Relaxed structures: P63/mmc TaS2(0001) on P63/mcm Ti5Si3(10-11)

12 cells of TaS2(0001) on 2 of Ti5Si3(10-11), with [5-4-10] along [11-2-3]; the film is strained by +4.6% and +1.9% in the plane and −1.0% along its normal. The learned potential PET-MAD placed the film on the substrate, for up to three pairs of terminations. DFT then relaxed up to 6 Å on each side of the interface, with the rest of the substrate held and the rest of the film rigid, and the same atoms of each slab alone.

The interface (48 S, 36 Si, 24 Ta and 60 Ti atoms), relaxed in r2SCAN+rVV10:
168
Lattice="-3.72 8.2195 0 -11.16 -8.2195 0 0 0 35.84" pbc="T T F"
Ti -7.338 -1.895 7.109
Ti -3.618 6.325 7.109
Si -5.863 -4.138 7.261
Si -2.143 4.081 7.261
Si -8.111 0.535 7.443
Si -0.671 0.535 7.443
Ti -11.04 -5.171 7.614
Ti -13.007 0.364 7.647
Ti -5.567 0.364 7.647
Ti -7.32 3.048 7.614
Si -9.711 -3.002 7.867
Si -5.991 5.218 7.867
Ti -10.183 1.747 8.466
Ti -2.743 1.747 8.466
Ti -12.053 -2.259 8.552
Ti -4.613 -2.259 8.552
Si -8.896 -5.769 9.012
Si -5.176 2.45 9.012
Ti -7.501 -3.533 9.063
Ti -3.781 4.687 9.063
Ti -9.313 -1.031 9.378
Ti -1.873 -1.031 9.378
Si -14.104 -1.088 9.474
Si -6.665 -1.088 9.474
Si -12.604 -4.596 9.74
Si -8.884 3.623 9.74
Ti -11.154 -6.777 9.769
Ti -7.434 1.443 9.769
Ti -10.226 -3.911 10.408
Ti -12.088 0.172 10.424
Ti -4.648 0.172 10.424
Ti -6.506 4.308 10.408
Si -9.695 0.898 10.989
Si -2.255 0.898 10.989
Ti -7.415 -5.131 11.059
Ti -3.695 3.089 11.059
Ti -13.006 -2.689 11.431
Si -8.235 -2.653 11.404
Ti -5.566 -2.689 11.431
Si -4.515 5.567 11.404
Si -9.69 -6.219 11.828
Ti -7.446 -0.177 11.771
Si -5.97 2.001 11.828
Ti -3.726 8.043 11.771
Ti -12.09 -5.521 12.402
Ti -10.23 -1.411 12.403
Ti -2.79 -1.411 12.403
Ti -8.37 2.698 12.402
Si -12.616 -0.69 12.951
Si -5.177 -0.683 12.977
Ti -11.177 1.515 13.087
Ti -3.718 1.505 13.107
Si -6.625 -4.227 13.35
Si -2.897 3.974 13.377
Ti -9.284 -4.286 13.459
Ti -5.556 3.919 13.461
Ti -3.71 6.433 13.749
Ti -7.454 -1.753 13.754
Si -8.909 0.434 13.807
Si -1.447 0.408 13.84
Ti -12.038 -3.011 14.339
Ti -10.202 -7.131 14.42
Ti -4.66 -2.994 14.412
Ti -6.51 1.132 14.438
Ti -11.154 -0.196 15.012
Si -9.677 -2.353 15.108
Ti -3.709 -0.164 15.05
Si -5.98 5.88 15.052
Ti -9.33 2.417 15.349
Ti -1.822 2.418 15.365
Si -8.217 -5.954 15.551
Si -4.485 2.255 15.591
Ti -7.369 -3.462 15.674
Ti -3.691 4.758 15.725
Si -13.379 -1.248 15.859
Si -5.972 -1.15 15.869
Ti -8.393 -0.39 16.306
Ti -6.553 3.55 16.344
Ti -0.89 -0.452 16.358
Ti -10.167 -4.618 16.474
Si -12.535 -3.776 16.85
Si -8.92 4.329 17.008
Ti -3.804 -1.682 17.242
Si -10.477 0.871 17.155
Si -2.889 0.894 17.211
Ti -11.143 -1.65 17.399
Si -8.86 -2.659 17.477
Ti -13.13 0.743 17.45
Si -5.294 5.496 17.547
Ti -5.503 0.757 17.699
Ti -3.637 3.213 17.904
Ti -7.471 -5.008 18.024
Ti -8.382 1.973 18.184
Ti -2.897 6.056 18.197
Ti -6.519 -1.965 18.26
Ti -12.063 -5.988 18.415
S -9.743 -5.466 19.243
S -7.292 0.111 19.535
S -1.902 4.173 19.635
S -10.178 -1.982 19.715
S -4.213 -1.359 19.672
S -13.058 -0.533 19.651
S -1.458 0.54 19.822
S -10.292 1.524 19.803
S -4.663 2.122 19.763
S -6.988 -3.481 19.924
S -7.582 3.528 19.861
S -4.838 5.521 19.873
Ta -10.597 -7.225 21.183
Ta -10.99 -3.827 21.151
Ta -8.156 -1.757 21.246
Ta -5.372 0.274 21.247
Ta -2.585 2.311 21.237
Ta -7.832 -5.215 21.326
Ta -11.187 -0.337 21.289
Ta -2.829 5.813 21.306
Ta -5.026 -3.137 21.374
Ta -2.275 -1.09 21.365
Ta -8.384 1.693 21.356
Ta -5.664 3.688 21.405
S -9.864 -5.403 22.643
S -12.872 -4.079 22.724
S -10.132 -2.057 22.723
S -13.181 -0.574 22.742
S -7.054 -3.369 22.842
S -4.25 -1.286 22.807
S -7.299 0.005 22.758
S -1.371 0.77 22.784
S -10.382 1.456 22.846
S -4.504 2.04 22.795
S -4.771 5.55 22.849
S -7.626 3.479 22.913
S -11.745 -5.687 25.746
S -8.955 -3.632 25.746
S -12.055 -2.262 25.746
S -6.165 -1.577 25.746
S -9.265 -0.207 25.746
S -3.375 0.478 25.746
S -12.365 1.163 25.746
S -6.475 1.848 25.746
S -9.575 3.218 25.746
S -3.685 3.903 25.746
S -6.785 5.273 25.746
S -3.995 7.327 25.746
Ta -10.609 -7.293 27.256
Ta -7.819 -5.238 27.256
Ta -10.919 -3.868 27.256
Ta -5.029 -3.183 27.256
Ta -8.129 -1.813 27.256
Ta -2.239 -1.128 27.256
Ta -11.229 -0.443 27.256
Ta -5.339 0.242 27.256
Ta -8.439 1.612 27.256
Ta -2.549 2.297 27.256
Ta -5.649 3.667 27.256
Ta -2.859 5.722 27.256
S -11.743 -5.687 28.781
S -8.953 -3.632 28.781
S -12.053 -2.262 28.781
S -6.163 -1.577 28.781
S -9.263 -0.207 28.781
S -3.373 0.478 28.781
S -12.363 1.163 28.781
S -6.473 1.848 28.781
S -9.573 3.217 28.781
S -3.683 3.902 28.781
S -6.783 5.272 28.781
S -3.993 7.327 28.781

The strained slab of P63/mmc TaS2(0001) alone (48 S and 24 Ta atoms), relaxed in r2SCAN+rVV10:
72
Lattice="-3.72 8.2195 0 -11.16 -8.2195 0 0 0 22.4" pbc="T T F"
S -9.766 -5.485 6.662
S -12.866 -4.115 6.661
S -6.976 -3.43 6.661
S -10.075 -2.06 6.662
S -4.185 -1.375 6.661
S -13.176 -0.69 6.662
S -7.286 -0.005 6.662
S -1.396 0.68 6.661
S -10.385 1.365 6.662
S -4.496 2.049 6.661
S -7.596 3.42 6.661
S -4.806 5.474 6.661
Ta -10.606 -7.302 8.187
Ta -7.816 -5.247 8.187
Ta -10.916 -3.877 8.187
Ta -5.026 -3.192 8.187
Ta -8.125 -1.822 8.188
Ta -2.235 -1.137 8.187
Ta -11.226 -0.452 8.188
Ta -5.336 0.232 8.188
Ta -8.435 1.603 8.188
Ta -2.546 2.288 8.188
Ta -5.646 3.656 8.187
Ta -2.856 5.712 8.187
S -9.767 -5.483 9.704
S -12.867 -4.113 9.705
S -6.977 -3.428 9.705
S -10.077 -2.058 9.704
S -4.186 -1.373 9.705
S -13.177 -0.688 9.704
S -7.287 -0.003 9.705
S -1.397 0.682 9.705
S -10.387 1.367 9.704
S -4.497 2.052 9.705
S -7.597 3.422 9.705
S -4.807 5.476 9.705
S -11.738 -5.7 12.701
S -8.948 -3.645 12.701
S -12.048 -2.275 12.701
S -6.158 -1.59 12.701
S -9.258 -0.22 12.701
S -3.368 0.465 12.701
S -12.358 1.15 12.701
S -6.468 1.835 12.701
S -9.568 3.204 12.701
S -3.678 3.889 12.701
S -6.778 5.259 12.701
S -3.988 7.314 12.701
Ta -10.602 -7.306 14.211
Ta -7.812 -5.251 14.211
Ta -10.912 -3.881 14.211
Ta -5.022 -3.196 14.211
Ta -8.122 -1.826 14.211
Ta -2.232 -1.141 14.211
Ta -11.222 -0.456 14.211
Ta -5.332 0.229 14.211
Ta -8.432 1.599 14.211
Ta -2.542 2.284 14.211
Ta -5.642 3.654 14.211
Ta -2.852 5.708 14.211
S -11.736 -5.7 15.736
S -8.946 -3.645 15.736
S -12.046 -2.275 15.736
S -6.156 -1.59 15.736
S -9.256 -0.22 15.736
S -3.366 0.464 15.736
S -12.356 1.149 15.736
S -6.466 1.834 15.736
S -9.566 3.204 15.736
S -3.676 3.889 15.736
S -6.776 5.259 15.736
S -3.986 7.314 15.736

The interface (48 S, 36 Si, 24 Ta and 60 Ti atoms), relaxed in r2SCAN+rVV10:
168
Lattice="-3.72 8.2195 0 -11.16 -8.2195 0 0 0 35.84" pbc="T T F"
Ti -8.294 -4.96 6.939
Ti -4.574 3.259 6.939
Si -5.943 -4.106 7.345
Ti -7.367 -1.942 7.322
Si -2.223 4.114 7.345
Ti -3.647 6.278 7.322
Si -8.123 0.484 7.721
Si -0.683 0.484 7.721
Ti -11.091 -5.232 7.873
Ti -12.972 0.522 7.851
Ti -5.532 0.522 7.851
Ti -7.371 2.988 7.873
Si -9.675 -3.083 8.048
Si -5.955 5.137 8.048
Ti -10.226 1.768 8.687
Ti -2.786 1.768 8.687
Ti -12.088 -2.303 8.772
Ti -4.648 -2.303 8.772
Si -8.903 -5.71 9.31
Si -5.183 2.509 9.31
Ti -7.45 -3.513 9.373
Ti -3.73 4.706 9.373
Ti -9.323 -1.074 9.618
Ti -1.883 -1.073 9.618
Si -14.106 -1.054 9.665
Si -6.666 -1.054 9.665
Ti -11.154 -6.778 10.027
Si -12.607 -4.624 10.05
Ti -7.434 1.442 10.027
Si -8.887 3.596 10.05
Ti -10.24 -3.894 10.68
Ti -12.094 0.176 10.667
Ti -4.654 0.176 10.667
Ti -6.52 4.325 10.68
Si -9.701 0.892 11.234
Si -2.261 0.892 11.234
Ti -7.42 -5.13 11.354
Ti -3.7 3.089 11.354
Ti -13.015 -2.675 11.668
Si -8.245 -2.655 11.673
Ti -5.575 -2.675 11.668
Si -4.525 5.565 11.673
Ti -7.445 -0.188 12.007
Ti -3.725 8.032 12.007
Si -9.696 -6.227 12.099
Si -5.976 1.993 12.099
Ti -12.09 -5.521 12.661
Ti -10.23 -1.411 12.661
Ti -2.79 -1.411 12.661
Ti -8.37 2.698 12.661
Si -12.628 -0.681 13.206
Si -5.176 -0.675 13.201
Ti -11.16 1.502 13.35
Ti -3.727 1.508 13.358
Si -6.607 -4.247 13.642
Si -2.908 3.986 13.636
Ti -9.272 -4.306 13.714
Ti -5.578 3.95 13.73
Ti -7.426 -1.784 14.003
Ti -3.729 6.462 14.005
Si -8.887 0.407 14.076
Si -1.465 0.419 14.102
Ti -12.095 -2.987 14.639
Ti -4.601 -2.971 14.558
Ti -10.221 -7.098 14.69
Ti -6.499 1.09 14.699
Si -9.7 -2.354 15.289
Ti -11.166 -0.176 15.254
Ti -3.737 -0.169 15.308
Si -5.959 5.929 15.364
Ti -9.23 2.411 15.64
Ti -1.875 2.415 15.656
Si -8.202 -5.97 15.823
Si -4.511 2.285 15.801
Ti -7.412 -3.473 15.976
Ti -3.692 4.779 15.955
Si -5.943 -1.282 16.12
Si -13.413 -1.181 16.105
Ti -10.299 -4.676 16.594
Ti -8.345 -0.489 16.582
Ti -6.488 3.618 16.641
Ti -0.929 -0.349 16.656
Si -5.087 -3.715 17.036
Si -12.65 -3.814 17.181
Ti -11.226 -1.674 17.45
Si -10.364 0.85 17.399
Si -3.051 0.937 17.493
Ti -3.738 -1.593 17.686
Ti -5.722 0.756 17.668
Si -5.199 5.589 17.746
Si -9.018 -2.762 17.772
Ti -12.897 0.756 17.827
Ti -7.208 -5.059 18.136
Ti -3.831 3.225 18.236
Ti -6.601 -2.251 18.434
Ti -13.909 -1.975 18.535
S -6.012 2.747 19.619
S -14.78 0.065 19.651
S -11.605 -1.404 19.838
S -5.573 -0.595 19.796
S -8.83 0.629 19.834
S -11.281 -4.762 19.931
S -5.558 -4.069 19.895
S -12.066 2.062 19.903
S -6.44 6.135 19.925
S -8.539 -2.728 20.034
S -2.873 1.451 19.958
S -3.255 4.667 20.108
Ta -6.862 0.953 21.336
Ta -12.798 0.223 21.367
Ta -0.926 1.641 21.435
Ta -9.978 2.267 21.381
Ta -7.246 4.305 21.371
Ta -4.396 6.413 21.413
Ta -9.392 -4.577 21.524
Ta -12.414 -3.195 21.494
Ta -6.544 -2.449 21.494
Ta -9.648 -1.058 21.465
Ta -3.723 -0.394 21.458
Ta -4.136 2.923 21.481
S -11.643 -1.317 22.909
S -5.712 -0.601 22.904
S -14.713 -0.015 22.876
S -8.792 0.733 22.907
S -11.929 1.999 22.912
S -6.122 2.73 22.874
S -9.168 4.091 22.924
S -6.371 6.117 22.898
S -11.335 -4.805 23.009
S -8.519 -2.71 22.968
S -2.9 1.395 22.974
S -3.29 4.805 22.977
S -10.155 -6.396 25.901
S -7.365 -4.341 25.901
S -10.466 -2.971 25.901
S -4.575 -2.286 25.901
S -13.565 -1.601 25.901
S -7.675 -0.916 25.901
S -1.786 -0.231 25.901
S -10.775 0.454 25.901
S -4.886 1.139 25.901
S -7.985 2.509 25.901
S -2.095 3.193 25.901
S -5.196 4.563 25.901
Ta -9.329 -4.577 27.41
Ta -12.429 -3.207 27.41
Ta -6.539 -2.522 27.41
Ta -9.639 -1.152 27.41
Ta -3.749 -0.467 27.41
Ta -12.739 0.218 27.41
Ta -6.849 0.903 27.41
Ta -0.96 1.587 27.41
Ta -9.95 2.272 27.41
Ta -4.059 2.958 27.41
Ta -7.159 4.327 27.41
Ta -4.37 6.382 27.41
S -10.154 -6.396 28.936
S -7.364 -4.341 28.936
S -10.464 -2.971 28.936
S -4.574 -2.287 28.936
S -13.564 -1.601 28.936
S -7.674 -0.917 28.936
S -1.784 -0.232 28.936
S -10.774 0.453 28.936
S -4.884 1.138 28.936
S -7.984 2.508 28.936
S -2.094 3.193 28.936
S -5.194 4.563 28.936

The interface (48 S, 36 Si, 24 Ta and 60 Ti atoms), relaxed in r2SCAN+rVV10:
168
Lattice="-3.72 8.2195 0 -11.16 -8.2195 0 0 0 35.84" pbc="T T F"
Ti -8.293 -4.993 7.016
Ti -4.573 3.226 7.016
Ti -10.425 -0.671 7.184
Ti -2.985 -0.671 7.184
Si -5.96 -4.116 7.424
Ti -7.326 -1.91 7.4
Si -2.24 4.103 7.424
Ti -3.606 6.31 7.4
Si -8.2 0.494 7.725
Si -0.76 0.494 7.725
Ti -11.096 -5.191 7.972
Ti -12.995 0.514 7.955
Ti -5.555 0.514 7.955
Ti -7.376 3.029 7.972
Si -9.665 -3.019 8.087
Si -5.945 5.2 8.087
Ti -12.086 -2.306 8.828
Ti -4.646 -2.306 8.828
Ti -10.232 1.757 8.765
Ti -2.792 1.757 8.765
Si -8.912 -5.717 9.403
Ti -7.469 -3.527 9.448
Si -5.192 2.502 9.403
Ti -3.749 4.692 9.448
Si -14.089 -1.083 9.777
Ti -9.303 -1.074 9.761
Si -6.649 -1.083 9.777
Ti -1.863 -1.074 9.761
Ti -11.163 -6.798 10.089
Si -12.609 -4.628 10.136
Ti -7.443 1.421 10.089
Si -8.889 3.591 10.136
Ti -10.239 -3.901 10.764
Ti -12.077 0.171 10.752
Ti -4.637 0.171 10.752
Ti -6.519 4.318 10.764
Si -9.694 0.901 11.331
Si -2.254 0.901 11.331
Ti -7.423 -5.134 11.443
Ti -3.703 3.086 11.443
Ti -13.013 -2.682 11.762
Si -8.243 -2.667 11.766
Ti -5.573 -2.682 11.762
Si -4.523 5.552 11.766
Ti -7.44 -0.198 12.084
Ti -3.72 8.021 12.084
Si -9.701 -6.239 12.182
Si -5.981 1.98 12.182
Ti -12.09 -5.521 12.75
Ti -10.23 -1.411 12.751
Ti -2.79 -1.411 12.751
Ti -8.37 2.698 12.75
Si -12.625 -0.675 13.305
Si -5.179 -0.673 13.303
Ti -3.722 1.5 13.442
Ti -11.167 1.522 13.457
Si -6.615 -4.225 13.706
Si -2.909 3.987 13.713
Ti -9.282 -4.324 13.827
Ti -5.584 3.935 13.791
Ti -7.428 -1.763 14.104
Ti -3.717 6.465 14.118
Si -8.892 0.413 14.169
Si -1.458 0.418 14.166
Ti -12.07 -2.998 14.698
Ti -4.622 -2.967 14.661
Ti -10.227 -7.1 14.79
Ti -6.505 1.111 14.768
Si -9.69 -2.336 15.378
Ti -11.158 -0.172 15.359
Ti -3.727 -0.182 15.415
Si -6.001 5.898 15.431
Ti -9.274 2.446 15.701
Ti -1.832 2.417 15.706
Si -4.503 2.287 15.838
Si -8.235 -5.956 15.959
Ti -7.372 -3.484 16.031
Ti -3.703 4.755 16.019
Si -13.367 -1.267 16.244
Si -5.959 -1.27 16.222
Ti -8.334 -0.403 16.718
Ti -0.886 -0.385 16.667
Ti -6.523 3.592 16.669
Ti -10.304 -4.66 16.853
Si -12.638 -3.772 17.184
Si -5.125 -3.745 17.195
Ti -11.15 -1.688 17.546
Si -10.384 0.932 17.474
Si -2.943 0.925 17.554
Ti -3.725 -1.635 17.732
Si -8.889 -2.695 17.807
Ti -5.646 0.768 17.752
Si -5.184 5.581 17.772
Ti -12.92 0.696 17.892
Ti -3.708 3.2 18.204
Ti -7.308 -4.931 18.316
S -5.804 2.595 19.558
S -5.424 -0.93 19.661
S -14.572 -0.164 19.696
S -8.578 0.382 19.687
S -11.048 -4.951 19.821
S -2.663 1.284 19.841
S -9.013 3.863 19.777
S -8.329 -3.005 19.948
S -11.416 -1.607 19.909
S -11.866 1.784 19.927
S -2.997 4.655 19.929
S -6.197 5.898 19.852
Ta -6.597 0.722 21.198
Ta -6.316 -2.704 21.339
Ta -3.551 -0.599 21.307
Ta -0.717 1.447 21.343
Ta -9.74 2.051 21.278
Ta -3.891 2.827 21.35
Ta -7.023 4.069 21.299
Ta -12.229 -3.405 21.445
Ta -9.411 -1.306 21.398
Ta -12.621 -0.004 21.388
Ta -4.172 6.225 21.369
Ta -9.167 -4.804 21.469
S -5.503 -0.844 22.765
S -8.535 0.514 22.766
S -2.733 1.2 22.813
S -5.87 2.509 22.763
S -8.948 3.878 22.82
S -6.188 5.94 22.794
S -11.12 -5.007 22.923
S -8.266 -2.927 22.875
S -11.389 -1.548 22.887
S -14.558 -0.198 22.865
S -11.677 1.802 22.881
S -3.085 4.609 22.91
S -9.975 -6.611 25.799
S -7.185 -4.556 25.799
S -10.285 -3.186 25.799
S -4.395 -2.502 25.799
S -13.385 -1.817 25.799
S -7.495 -1.132 25.799
S -1.605 -0.447 25.799
S -10.595 0.238 25.799
S -4.705 0.923 25.799
S -7.805 2.293 25.799
S -1.915 2.978 25.799
S -5.015 4.348 25.799
Ta -9.149 -4.792 27.309
Ta -12.249 -3.422 27.309
Ta -6.359 -2.737 27.309
Ta -9.459 -1.368 27.309
Ta -3.569 -0.683 27.309
Ta -12.559 0.002 27.309
Ta -6.669 0.687 27.309
Ta -0.779 1.372 27.309
Ta -9.769 2.057 27.309
Ta -3.879 2.742 27.309
Ta -6.979 4.112 27.309
Ta -4.189 6.167 27.309
S -9.973 -6.612 28.834
S -7.183 -4.557 28.834
S -10.283 -3.187 28.834
S -4.393 -2.502 28.834
S -13.383 -1.817 28.834
S -7.493 -1.132 28.834
S -1.603 -0.447 28.834
S -10.593 0.238 28.834
S -4.703 0.923 28.834
S -7.803 2.293 28.834
S -1.913 2.978 28.834
S -5.013 4.348 28.834
